Relaxed structures from a DFT study of Ru on Ga's site in GaAl7N8 (Cm)

They can include metastable forms and reference structures, such as a clean host or a free molecule. Learned potentials proposed many of the starting structures, and made any amorphous part.

A periodic cell (Al28Ga3N32Ru, charge -1, atomic moments summing to 1.7 μB), relaxed in r2SCAN:
64
Lattice="-5.0094 -6.2314 -5.3961 5.0094 -6.2314 5.3961 -5.0098 -6.2314 5.3975" pbc="T T T"
Al -5.018 -7.808 -2.663
N -4.379 -9.368 -1.812
Al -2.492 -9.346 -1.799
N -4.416 -6.23 -1.795
Al -2.514 -6.229 -1.805
Al -2.492 -3.113 -1.799
Al -5.033 -12.461 0.001
Ga -5.01 -9.369 -0.002
N -6.958 -9.343 -0.006
N -1.905 -9.34 -0.001
Al -0.002 -9.328 0.003
Al -4.995 -6.23 0.007
N -1.967 -6.23 -0.001
Ga -0.013 -6.23 -0.007
N -1.906 -3.119 -0.001
Al -0.002 -3.131 0.003
N -4.392 -10.951 0.925
Al -7.538 -10.87 0.932
Al -2.47 -10.913 0.9
N -4.399 -7.783 0.887
Al -2.51 -7.797 0.901
N 0.615 -7.788 0.911
Al -2.51 -4.663 0.901
N 0.615 -4.671 0.911
N 0.644 -10.68 1.046
N 0.644 -1.78 1.047
N -6.889 -14.013 2.715
Al -4.993 -14.012 2.704
N -1.906 -14.025 2.715
N -6.889 -10.909 2.714
Al -4.993 -10.911 2.704
N -1.906 -10.897 2.715
Al -0.008 -10.883 2.733
Al -5.019 -7.803 2.671
N -1.879 -7.802 2.689
Al 0.018 -7.791 2.693
N -1.879 -4.657 2.688
Al 0.018 -4.668 2.693
N -4.341 -6.229 3.294
Al -2.501 -6.23 3.539
N -4.415 -15.573 3.591
Al -2.513 -15.584 3.592
N -4.38 -12.461 3.563
Al -2.487 -12.461 3.598
N -4.415 -9.35 3.591
Al -2.513 -9.339 3.592
N 0.63 -9.323 3.584
N 0.589 -6.229 3.602
Al 2.521 -6.23 3.598
N -1.894 -12.461 5.398
N -1.949 -9.348 5.39
Ga -0.001 -9.322 5.394
Ru -4.816 -6.23 5.355
N -1.994 -6.23 5.394
N 3.057 -6.23 5.388
Al -2.507 -14.014 6.293
Al -2.507 -10.908 6.293
N 0.61 -10.908 6.283
Al -2.529 -7.821 6.328
Al 2.539 -7.778 6.296
N 0.617 -7.74 6.321
N -1.909 -14.024 8.085
N -1.909 -10.898 8.085
Al -0.009 -10.888 8.067

A periodic cell (Al28Ga3N32Ru, charge -1, atomic moments summing to 3.4 μB), relaxed in r2SCAN:
64
Lattice="-5.0094 -6.2314 -5.3961 5.0094 -6.2314 5.3961 -5.0098 -6.2314 5.3975" pbc="T T T"
Al -4.992 -7.79 -2.702
Al -7.514 -9.351 -1.799
N -4.374 -9.353 -1.827
Al -2.484 -9.345 -1.797
N -4.416 -6.231 -1.79
Al -2.515 -6.229 -1.798
Al -2.485 -3.114 -1.797
N -6.867 -12.461 0.004
Al -4.945 -12.461 0.005
N -2.204 -12.46 0.036
N -6.959 -9.346 -0.003
Ga -5.017 -9.347 -0.007
N -1.904 -9.343 0.008
Al -4.997 -6.23 0.008
N -1.958 -6.23 0.005
N -1.905 -3.116 0.007
Al -7.505 -10.914 0.912
N -4.419 -10.909 0.945
Al -2.529 -10.881 0.929
N -4.394 -7.77 0.902
Al -2.502 -7.792 0.91
N 0.618 -7.809 0.901
Al -2.501 -4.668 0.91
N 0.619 -4.651 0.901
N 0.671 -10.775 0.986
N 0.674 -1.686 0.985
N -6.895 -14.01 2.722
Al -5.008 -14.02 2.715
N -1.893 -14.027 2.713
N -6.897 -10.912 2.72
Al -5.009 -10.901 2.715
N -1.893 -10.894 2.713
Al 0.017 -10.902 2.695
Al -4.996 -7.785 2.691
N -1.867 -7.81 2.693
Al 0.02 -7.801 2.682
Al 0.02 -4.658 2.682
N -1.867 -4.649 2.692
N -4.252 -6.231 3.364
N -4.408 -15.577 3.594
N -4.374 -12.461 3.557
Al -2.478 -12.461 3.595
N -4.41 -9.345 3.595
Al -2.506 -9.341 3.597
N 0.635 -9.338 3.569
Al -2.42 -6.23 3.583
N 0.576 -6.23 3.563
Al 2.49 -6.229 3.595
Al -4.998 -15.598 5.403
Ga -5.013 -12.461 5.393
N -1.896 -12.461 5.4
Al -4.999 -9.324 5.404
N -1.949 -9.344 5.393
Ga -0.007 -9.344 5.389
Al -2.503 -14.02 6.294
Al -2.502 -10.902 6.294
N 0.616 -10.922 6.299
Al -2.493 -7.777 6.309
N 0.591 -7.782 6.341
Al 2.482 -7.809 6.325
N -1.897 -14.016 8.091
N -1.896 -10.905 8.091
Al 0.015 -10.907 8.088
Ru -0.133 -12.463 10.636

A periodic cell (Al28Ga3N32Ru, charge +1), relaxed in r2SCAN:
64
Lattice="-5.0094 -6.2314 -5.3961 5.0094 -6.2314 5.3961 -5.0098 -6.2314 5.3975" pbc="T T T"
Al -5.023 -7.8 -2.644
Al -7.513 -9.352 -1.8
N -4.37 -9.351 -1.833
Al -2.48 -9.345 -1.798
N -4.409 -6.23 -1.804
Al -2.499 -6.231 -1.801
Al -2.48 -3.116 -1.798
Ru -9.86 -12.462 0.002
N -6.96 -12.462 0.007
Al -5.007 -12.462 0.004
N -1.903 -12.462 0.003
Ga -4.995 -9.351 -0.001
N -6.949 -9.341 0
N -1.897 -9.341 0.003
Al -4.995 -6.231 0.005
N -1.949 -6.231 0
Ga 0 -6.231 0
N -1.898 -3.119 0.004
Al -7.463 -10.879 0.925
N -4.382 -10.943 0.921
Al -2.483 -10.89 0.915
N -4.384 -7.758 0.917
Al -2.493 -7.788 0.905
N 0.626 -7.813 0.925
Al -2.493 -4.673 0.905
N 0.626 -4.648 0.926
N 0.634 -10.818 0.955
N 0.632 -1.644 0.956
N -6.889 -14.017 2.709
Al -4.987 -14.011 2.705
N -1.897 -14.026 2.711
N -6.889 -10.907 2.71
Al -4.986 -10.913 2.706
N -1.896 -10.898 2.711
Al -5.022 -7.824 2.672
N -1.881 -7.795 2.699
Al 0.021 -7.79 2.703
N -1.881 -4.666 2.699
Al 0.021 -4.671 2.704
Al -0.013 -10.892 2.751
N -4.363 -6.231 3.498
N -4.409 -15.579 3.598
N -4.375 -12.462 3.567
Al -2.485 -12.462 3.604
N -4.409 -9.345 3.599
Al -2.504 -9.341 3.596
N 0.639 -9.341 3.562
Al -2.439 -6.23 3.567
N 0.605 -6.231 3.608
Al 2.516 -6.23 3.583
Al -5.019 -15.531 5.383
N -1.889 -12.462 5.401
Al -5.02 -9.393 5.383
N -1.94 -9.351 5.396
Ga 0.014 -9.342 5.395
Al -2.492 -14.012 6.298
Al -2.492 -10.912 6.299
N 0.625 -10.934 6.313
Al -2.455 -7.813 6.322
Al 2.526 -7.801 6.311
N 0.626 -7.75 6.316
N -1.894 -14.019 8.096
N -1.895 -10.904 8.096
Al -0.012 -10.869 8.068

A periodic cell (Al28Ga3N32Ru, charge +3, atomic moments summing to 1.7 μB), relaxed in r2SCAN:
64
Lattice="-5.0094 -6.2314 -5.3961 5.0094 -6.2314 5.3961 -5.0098 -6.2314 5.3975" pbc="T T T"
Al -5.037 -7.788 -2.61
N -4.383 -9.346 -1.846
Al -2.495 -9.341 -1.807
N -4.411 -6.23 -1.803
Al -2.503 -6.23 -1.799
Al -2.495 -3.118 -1.807
N -6.93 -12.461 0.002
N -6.966 -9.346 -0.002
Ga -5.005 -9.344 -0.009
N -1.903 -9.34 -0.003
N -1.95 -6.23 -0.005
Ga -0.006 -6.23 -0.003
N -1.903 -3.119 -0.003
Al -7.413 -10.893 0.912
N -4.385 -10.942 0.911
N 0.597 -10.9 0.897
Al -2.516 -10.832 0.941
N -4.393 -7.752 0.921
Al -2.501 -7.775 0.902
N 0.618 -7.824 0.928
Al -2.501 -4.684 0.902
N 0.618 -4.636 0.928
N 0.597 -1.56 0.896
N -6.909 -14.015 2.697
Al -4.999 -14 2.7
N -1.898 -14.022 2.702
N -6.909 -10.906 2.698
Al -4.999 -10.923 2.7
N -1.898 -10.9 2.702
Al -5.039 -7.865 2.654
N -1.904 -7.79 2.701
Al 0.004 -7.794 2.699
N -1.904 -4.669 2.701
Al 0.004 -4.666 2.698
Al -0.028 -10.903 2.787
Al 2.481 -6.229 3.511
N -4.415 -15.571 3.591
Al -2.511 -15.581 3.595
N -4.386 -12.461 3.564
Al -2.501 -12.461 3.606
N -4.415 -9.352 3.591
Al -2.511 -9.341 3.594
N 0.626 -9.345 3.55
N -4.402 -6.23 3.598
Al -2.39 -6.229 3.581
N 0.6 -6.23 3.602
Al -5.036 -15.496 5.351
N -1.901 -12.461 5.396
Al -0.001 -12.461 5.404
Al -5.036 -9.427 5.351
N -1.957 -9.345 5.394
Ga 0.003 -9.347 5.388
Ru -4.948 -6.229 5.395
Al 0.013 -6.23 5.393
N 3.162 -6.23 5.394
Al -2.501 -14.011 6.289
Al -2.501 -10.912 6.289
N 0.616 -10.939 6.318
Al 2.494 -7.859 6.337
Al -2.403 -7.798 6.308
N 0.624 -7.75 6.307
N -1.898 -14.018 8.096
N -1.898 -10.903 8.096
Al -0.029 -10.826 8.051

A periodic cell (Al28Ga3N32Ru, charge -3, atomic moments summing to 1.7 μB), relaxed in r2SCAN:
64
Lattice="-5.0094 -6.2314 -5.3961 5.0094 -6.2314 5.3961 -5.0098 -6.2314 5.3975" pbc="T T T"
Al -4.988 -7.756 -2.754
Al -7.516 -9.362 -1.798
N -4.378 -9.337 -1.836
Al -2.49 -9.335 -1.809
N -4.411 -6.23 -1.771
Al -2.511 -6.229 -1.796
Al -2.49 -3.124 -1.809
N -6.745 -12.461 0.001
N -6.938 -9.352 -0.019
Ga -5.003 -9.325 -0.001
N -1.915 -9.306 0
Al -5.005 -6.23 0.024
N -1.958 -6.23 0.009
N -1.915 -3.154 -0.001
Al -7.452 -10.942 0.896
Al -2.479 -10.88 0.911
Al -2.515 -7.78 0.923
N 0.608 -7.833 0.871
N -4.403 -7.75 0.935
Al -2.515 -4.679 0.923
N 0.608 -4.627 0.871
N -4.409 -10.85 0.975
N 0.756 -10.793 0.986
N 0.756 -1.667 0.986
Al 0.022 -10.935 2.642
N -6.875 -14.001 2.73
Al -4.995 -14.039 2.723
N -1.897 -14.039 2.732
N -6.875 -10.92 2.73
Al -4.995 -10.884 2.723
N -1.896 -10.883 2.732
N -1.861 -7.81 2.691
Al 0.022 -7.812 2.66
N -1.862 -4.649 2.691
Al 0.022 -4.647 2.66
Al -5 -7.733 2.773
N -4.23 -6.229 3.451
N 0.573 -6.23 3.47
Al 2.517 -6.229 3.545
N -4.405 -15.588 3.605
N -4.367 -12.461 3.554
Al -2.472 -12.461 3.588
N 0.631 -9.354 3.561
N -4.405 -9.334 3.605
Al -2.507 -9.329 3.598
Al -2.417 -6.23 3.625
Al -5.002 -15.682 5.403
Ga -5.012 -12.461 5.392
N -1.907 -12.461 5.398
Ga 0.006 -9.366 5.396
N -1.929 -9.339 5.377
Al -5.002 -9.241 5.403
Al 0.279 -6.23 5.388
N 2.43 -6.229 5.375
Ru 4.487 -6.23 5.377
Al -2.513 -14.044 6.272
Al -2.513 -10.879 6.272
N 0.606 -10.942 6.331
Al 2.53 -7.811 6.307
Al -2.442 -7.749 6.291
N 0.6 -7.841 6.372
N -1.911 -14.044 8.049
N -1.911 -10.877 8.049
Al 0.009 -10.957 8.169

A periodic cell (Al28Ga3N32Ru, charge -2, atomic moments summing to 2.5 μB), relaxed in r2SCAN:
64
Lattice="-5.0094 -6.2314 -5.3961 5.0094 -6.2314 5.3961 -5.0098 -6.2314 5.3975" pbc="T T T"
Al -4.987 -7.784 -2.716
Al -7.514 -9.35 -1.804
N -4.373 -9.355 -1.824
Al -2.483 -9.349 -1.8
N -4.408 -6.23 -1.788
Al -2.508 -6.229 -1.801
Al -2.483 -3.11 -1.8
N -6.839 -12.461 0.002
Al -4.885 -12.461 0.001
N -6.949 -9.337 -0.014
Ga -5.011 -9.34 -0.002
N -1.9 -9.338 0.005
Al -4.994 -6.23 0.008
N -1.953 -6.23 0.002
N -1.9 -3.122 0.005
Al -7.476 -10.914 0.905
Al -2.513 -10.893 0.907
N -4.391 -7.761 0.908
Al -2.502 -7.79 0.908
N 0.62 -7.811 0.899
Al -2.502 -4.669 0.908
N 0.62 -4.649 0.898
N -4.425 -10.889 0.955
N 0.719 -10.755 1.002
N 0.719 -1.705 1.002
N -6.887 -14.013 2.727
Al -5.001 -14.028 2.718
N -1.891 -14.028 2.708
N -6.886 -10.909 2.727
Al -5.001 -10.895 2.718
N -1.891 -10.894 2.708
Al 0.022 -10.907 2.68
Al -4.989 -7.765 2.72
N -1.873 -7.81 2.687
Al 0.013 -7.802 2.679
Al 0.013 -4.657 2.679
N -1.873 -4.649 2.687
N -4.266 -6.23 3.398
N 0.561 -6.23 3.531
N -4.404 -15.579 3.597
N -4.37 -12.461 3.556
Al -2.475 -12.461 3.586
N -4.404 -9.343 3.597
Al -2.504 -9.341 3.591
N 0.637 -9.336 3.572
Al -2.442 -6.229 3.597
Al 2.483 -6.229 3.569
Al -4.99 -15.62 5.403
Ga -5.009 -12.462 5.391
N -1.895 -12.461 5.394
N -1.94 -9.353 5.382
Ga -0.002 -9.352 5.395
Al -4.99 -9.303 5.403
N 2.598 -6.23 5.385
Ru 4.733 -6.23 5.368
Al -2.502 -14.025 6.289
Al -2.501 -10.898 6.289
N 0.618 -10.93 6.304
Al -2.467 -7.776 6.301
Al 2.496 -7.798 6.304
N 0.584 -7.803 6.352
N -1.896 -14.02 8.078
N -1.896 -10.901 8.078
Al 0.02 -10.926 8.116

A periodic cell (Al28Ga3N32Ru, atomic moments summing to 0.8 μB), relaxed in r2SCAN:
64
Lattice="-5.0094 -6.2314 -5.3961 5.0094 -6.2314 5.3961 -5.0098 -6.2314 5.3975" pbc="T T T"
Al -5.028 -7.793 -2.652
N -4.381 -9.356 -1.831
Al -2.491 -9.345 -1.804
N -4.415 -6.229 -1.794
Al -2.51 -6.228 -1.803
Al -2.491 -3.112 -1.803
Ga -5.011 -9.367 -0.011
N -6.966 -9.347 -0.007
N -1.905 -9.346 -0.004
Al -0.01 -9.329 -0.002
Al -4.999 -6.228 0.001
N -1.961 -6.229 -0.001
Ga -0.012 -6.229 -0.006
N -1.904 -3.111 -0.004
Al -0.009 -3.129 -0.002
Al -7.514 -10.879 0.931
N -4.393 -10.95 0.919
Al -2.477 -10.909 0.9
N -4.396 -7.778 0.882
Al -2.505 -7.796 0.894
N 0.615 -7.808 0.914
Al -2.505 -4.662 0.894
N 0.616 -4.65 0.913
N 0.624 -10.786 1.014
N 0.624 -1.671 1.014
Al -5.03 -7.814 2.642
N -6.892 -14.012 2.71
Al -4.994 -14.011 2.705
N -1.911 -14.022 2.712
N -6.892 -10.907 2.71
Al -4.994 -10.91 2.705
N -1.911 -10.897 2.711
Al -0.019 -10.895 2.744
N -1.883 -7.801 2.684
Al 0.015 -7.791 2.693
N -1.883 -4.657 2.684
Al 0.015 -4.666 2.693
N -4.359 -6.228 3.336
Al -2.476 -6.229 3.527
N -4.421 -15.586 3.592
Al -2.516 -15.584 3.588
N -4.382 -12.46 3.565
Al -2.493 -12.459 3.599
N -4.422 -9.335 3.592
Al -2.517 -9.336 3.588
N 0.628 -9.333 3.565
N 0.591 -6.228 3.598
Al 2.515 -6.228 3.584
Ru -4.799 -6.228 5.317
N -1.897 -12.46 5.397
N -1.956 -9.341 5.389
Ga -0.001 -9.322 5.385
N -1.992 -6.228 5.383
Al -0.02 -6.229 5.392
N 3.095 -6.228 5.377
Al -2.506 -14.014 6.289
Al -2.505 -10.906 6.288
N 0.614 -10.91 6.278
Al -2.504 -7.81 6.327
Al 2.533 -7.779 6.296
N 0.617 -7.74 6.316
Al -0.02 -10.875 8.038
N -1.909 -14.022 8.081
N -1.909 -10.898 8.08

A periodic cell (Al28Ga3N32Ru, charge +2, atomic moments summing to 0.9 μB), relaxed in r2SCAN:
64
Lattice="-5.0094 -6.2314 -5.3961 5.0094 -6.2314 5.3961 -5.0098 -6.2314 5.3975" pbc="T T T"
Al -5.023 -7.798 -2.624
Al -7.513 -9.353 -1.8
N -4.373 -9.35 -1.838
Al -2.483 -9.346 -1.802
N -4.405 -6.231 -1.806
Al -2.495 -6.23 -1.799
Al -2.483 -3.115 -1.801
Ru -9.894 -12.462 0.049
N -6.938 -12.462 0.011
N -1.865 -12.462 0.005
N -6.955 -9.344 0.001
Ga -4.995 -9.346 -0.001
N -1.901 -9.341 0.002
Al -4.998 -6.231 0.009
N -1.947 -6.231 -0.003
N -1.901 -3.12 0.002
Al -7.43 -10.886 0.92
N -4.378 -10.943 0.916
Al -2.494 -10.867 0.933
N 0.611 -10.842 0.912
N -4.385 -7.753 0.925
Al -2.493 -7.781 0.908
N 0.626 -7.817 0.927
Al -2.494 -4.68 0.908
N 0.626 -4.645 0.927
N 0.612 -1.62 0.912
N -6.897 -14.017 2.704
Al -4.989 -14.007 2.701
N -1.889 -14.026 2.709
N -6.897 -10.906 2.704
Al -4.989 -10.917 2.702
N -1.889 -10.898 2.709
Al -5.024 -7.831 2.675
N -1.886 -7.792 2.702
Al 0.017 -7.789 2.703
N -1.886 -4.668 2.702
Al 0.017 -4.672 2.703
Al -0.013 -10.895 2.773
N -4.408 -15.575 3.59
N -4.376 -12.462 3.564
Al -2.487 -12.462 3.606
N -4.408 -9.349 3.591
Al -2.503 -9.339 3.596
N 0.637 -9.342 3.558
N -4.364 -6.231 3.568
Al -2.418 -6.23 3.579
N 0.611 -6.23 3.606
Al 2.512 -6.23 3.557
Al -5.029 -15.502 5.358
Ga -5.01 -12.462 5.396
N -1.89 -12.462 5.399
Al -5.03 -9.422 5.358
N -1.946 -9.348 5.397
Ga 0.014 -9.347 5.396
Al 0.014 -6.23 5.395
Al -2.492 -14.01 6.297
Al -2.492 -10.914 6.297
N 0.624 -10.94 6.321
Al -2.42 -7.807 6.316
Al 2.515 -7.826 6.329
N 0.631 -7.75 6.311
N -1.892 -14.019 8.098
N -1.892 -10.905 8.098
Al -0.015 -10.862 8.071

A periodic cell (Al28Ga3N32Ru, charge -5), relaxed in r2SCAN:
64
Lattice="-5.0094 -6.2314 -5.3961 5.0094 -6.2314 5.3961 -5.0098 -6.2314 5.3975" pbc="T T T"
Al -5.016 -7.738 -2.773
Al -7.524 -9.383 -1.817
N -4.404 -9.323 -1.822
Al -2.525 -9.333 -1.818
Al -2.525 -6.243 -1.787
Al -2.527 -3.151 -1.818
N -4.425 -6.24 -1.747
N -6.71 -12.472 0.018
Al -0.047 -9.533 -0.031
N -6.945 -9.37 -0.042
Ga -5.01 -9.314 0.024
N -1.966 -9.293 -0.003
N -1.992 -6.243 0.02
Ga -0.034 -6.237 -0.01
N -1.973 -3.198 -0.005
Al -0.055 -2.926 -0.037
N 0.57 -7.859 0.83
N 0.569 -4.616 0.83
Al -7.444 -10.952 0.891
Al -2.438 -10.914 0.877
N -4.412 -10.844 0.978
N 0.779 -10.766 1.021
Al -2.562 -7.786 0.951
N -4.449 -7.745 0.99
Al -2.562 -4.7 0.951
N 0.799 -1.716 1.026
Al -0.005 -10.971 2.629
Al 0.057 -7.837 2.643
Al 0.057 -4.644 2.642
Al -4.989 -14.06 2.715
N -6.871 -14.004 2.738
N -1.916 -14.049 2.727
N -6.878 -10.944 2.734
Al -4.996 -10.886 2.716
N -1.914 -10.897 2.723
N -1.821 -7.841 2.678
N -1.821 -4.645 2.679
Al -5.09 -7.69 2.948
N -4.065 -6.243 3.417
N -4.385 -12.472 3.546
N 0.574 -6.241 3.452
N -4.401 -15.591 3.599
Al -2.495 -12.473 3.571
N -4.399 -9.358 3.597
N 0.605 -9.39 3.573
Al -2.514 -9.333 3.582
Al -2.298 -6.243 3.616
Al 2.618 -6.242 3.575
Ru 4.58 -6.267 5.208
N -1.941 -12.472 5.383
Ga 0.009 -9.398 5.424
N -1.926 -9.346 5.354
Al 0.347 -6.239 5.387
N 2.367 -6.23 5.386
Al -0.024 -12.473 5.457
Al -2.559 -14.072 6.237
Al -2.559 -10.87 6.239
Al -2.42 -7.765 6.29
Al 2.594 -7.788 6.264
N 0.561 -10.971 6.389
N 0.606 -7.865 6.372
N -2.002 -14.102 7.996
N -1.998 -10.845 7.999
Al -0.079 -11.028 8.342

A periodic cell (Al28Ga3N32Ru, charge -4, atomic moments summing to 0.8 μB), relaxed in r2SCAN:
64
Lattice="-5.0094 -6.2314 -5.3961 5.0094 -6.2314 5.3961 -5.0098 -6.2314 5.3975" pbc="T T T"
Al -5.029 -7.698 -2.804
N -4.388 -9.311 -1.854
Al -7.523 -9.373 -1.788
Al -2.502 -9.334 -1.806
N -4.403 -6.23 -1.761
Al -2.509 -6.23 -1.792
Al -2.503 -3.127 -1.807
N -6.738 -12.461 0.001
N -6.928 -9.35 -0.018
Ga -4.99 -9.318 -0.007
N -1.925 -9.313 0.006
Al -5.005 -6.231 0.027
N -1.962 -6.231 0.016
Ga -0.007 -6.229 -0.001
N -1.927 -3.149 0.006
Al -0.007 -2.974 -0.009
Al -7.42 -10.937 0.9
Al -2.442 -10.922 0.922
Al -2.523 -7.786 0.93
N 0.603 -7.843 0.863
N -4.41 -7.745 0.946
Al -2.523 -4.676 0.929
N 0.603 -4.613 0.862
N -4.404 -10.844 0.974
N 0.796 -10.794 0.978
N 0.794 -1.661 0.977
Al -0.02 -10.992 2.592
N -6.866 -14.003 2.74
Al -4.984 -14.042 2.722
N -6.865 -10.921 2.74
Al -4.984 -10.88 2.722
N -1.855 -7.817 2.689
Al 0.029 -7.822 2.657
N -1.855 -4.643 2.688
Al 0.029 -4.637 2.657
N -1.93 -14.05 2.762
N -1.93 -10.872 2.764
Al -5.022 -7.722 2.805
N -4.186 -6.229 3.419
N 0.621 -9.38 3.543
N 0.57 -6.23 3.453
N -4.407 -15.593 3.604
N -4.375 -12.461 3.56
Al -2.485 -12.461 3.596
N -4.407 -9.329 3.604
Al -2.514 -9.318 3.61
Al -2.388 -6.229 3.616
Al 2.55 -6.233 3.561
Al -5.014 -15.712 5.391
N -1.913 -12.461 5.404
Ga 0.018 -9.372 5.389
N -1.919 -9.341 5.381
Al 0.307 -6.23 5.384
N 2.363 -6.229 5.357
Ru 4.498 -6.228 5.394
Al -2.52 -14.05 6.268
Al -2.519 -10.873 6.27
N 0.599 -10.946 6.34
Al -2.411 -7.753 6.296
Al 2.567 -7.77 6.315
N 0.606 -7.847 6.37
N -1.93 -14.056 8.038
N -1.928 -10.87 8.041
Al -0.009 -10.968 8.196

A periodic cell (Al56Ga7N64Ru, charge -1, atomic moments summing to 3.4 μB), relaxed in r2SCAN:
128
Lattice="-10.0192 -6.2314 0.0014 10.0192 -6.2314 -0.0014 -0.0004 -6.2314 10.7936" pbc="T T T"
Al 0.006 -9.36 0.003
N -1.912 -9.344 0.008
Al -4.999 -6.231 0.004
N 3.119 -6.232 -0.001
Al 5.044 -6.231 0.005
N 7.813 -6.231 0.037
N -1.912 -3.119 0.008
Al 0.006 -3.103 0.004
Al -2.54 -10.884 0.93
Al 2.495 -10.912 0.908
Al -7.523 -7.783 0.909
N -4.388 -7.753 0.925
Al -2.497 -7.791 0.906
N 0.613 -7.808 0.913
Al 2.509 -7.79 0.899
N 5.585 -7.784 0.94
Al 7.48 -7.81 0.928
N -4.388 -4.709 0.925
Al -2.497 -4.673 0.906
N 0.613 -4.655 0.913
Al 2.509 -4.673 0.899
N 5.585 -4.678 0.939
N 0.656 -10.772 0.982
N 0.657 -1.691 0.981
N -1.907 -10.898 2.713
Al 0.003 -10.907 2.688
N 3.13 -10.913 2.705
N -6.889 -7.782 2.707
Al -4.999 -7.785 2.704
N -1.894 -7.795 2.701
Al 0.01 -7.797 2.694
N 3.096 -7.789 2.706
Al 4.993 -7.794 2.708
N 8.112 -7.797 2.712
Al -4.999 -4.678 2.703
N -1.894 -4.669 2.701
Al 0.01 -4.666 2.694
N 3.096 -4.674 2.706
Al 4.993 -4.668 2.708
Al 0.003 -1.556 2.688
Al -2.494 -12.463 3.594
N 0.594 -12.463 3.601
Al 2.498 -12.463 3.587
Al 2.512 -9.358 3.594
Al -7.507 -9.337 3.595
N -4.416 -9.345 3.602
Al -2.511 -9.347 3.598
N 0.62 -9.349 3.569
N 5.603 -9.349 3.6
Al 7.508 -9.348 3.597
N -4.368 -6.231 3.563
Al -2.473 -6.232 3.598
N 0.587 -6.231 3.595
Al 2.487 -6.232 3.594
N 5.623 -6.231 3.559
N 0.62 -3.114 3.57
N -1.901 -12.463 5.399
Al 0.007 -12.462 5.392
N 3.056 -12.463 5.392
Ga -0.003 -9.35 5.388
N 3.11 -9.352 5.396
N -6.909 -9.343 5.398
Al -5.004 -9.345 5.398
N -1.958 -9.346 5.399
Al 5.015 -9.349 5.397
N 8.061 -9.349 5.398
Ga -5.01 -6.231 5.394
N -1.9 -6.232 5.402
Al 0.01 -6.231 5.401
N 3.05 -6.232 5.397
Ga 5.005 -6.231 5.397
Ga -0.003 -3.112 5.389
Al -2.496 -14.019 6.301
N 0.612 -13.985 6.316
Al 2.505 -14.022 6.301
Al -7.513 -10.897 6.306
N -4.386 -10.872 6.315
Al -2.496 -10.907 6.301
N 0.612 -10.94 6.316
Al 2.505 -10.904 6.3
N 5.625 -10.872 6.318
Al 7.52 -10.91 6.306
N -4.395 -7.821 6.319
Al -2.5 -7.785 6.307
N 0.615 -7.773 6.298
Al 2.506 -7.797 6.304
N 5.633 -7.822 6.314
N 0.615 -4.689 6.298
Al -4.987 -14.032 8.095
N -1.893 -14.017 8.097
Al 0.01 -14.019 8.096
N 3.109 -14.028 8.092
N -6.872 -10.884 8.087
Al -4.987 -10.894 8.095
N -1.893 -10.91 8.097
Al 0.01 -10.907 8.095
N 3.109 -10.899 8.092
Al 5.007 -10.904 8.095
N 8.121 -10.911 8.095
Al -5.012 -7.79 8.096
N -1.898 -7.784 8.097
Al 0.01 -7.785 8.085
N 3.147 -7.811 8.086
Al 0.01 -4.678 8.086
N 0.749 -6.232 8.762
Al -2.479 -15.585 8.999
N 0.595 -15.574 8.983
Al 2.498 -15.583 8.987
Al -7.443 -12.463 8.971
N -4.41 -12.463 8.99
Al -2.508 -12.463 8.991
N 0.632 -12.463 8.951
Al 2.532 -12.463 8.993
N 5.58 -12.463 8.973
Al 7.495 -12.463 8.999
N 0.595 -9.352 8.983
N 5.646 -9.353 8.956
N -4.373 -9.341 8.957
Al -2.479 -9.342 8.999
Al 2.497 -9.343 8.987
Ru -0.134 -6.232 10.641
Ga -5.022 -15.568 10.791
N 3.056 -15.583 10.782
N -6.896 -12.463 10.791
N -1.956 -12.463 10.789
Ga 0.002 -12.463 10.788
Ga -5.022 -9.357 10.791
N 3.057 -9.344 10.782
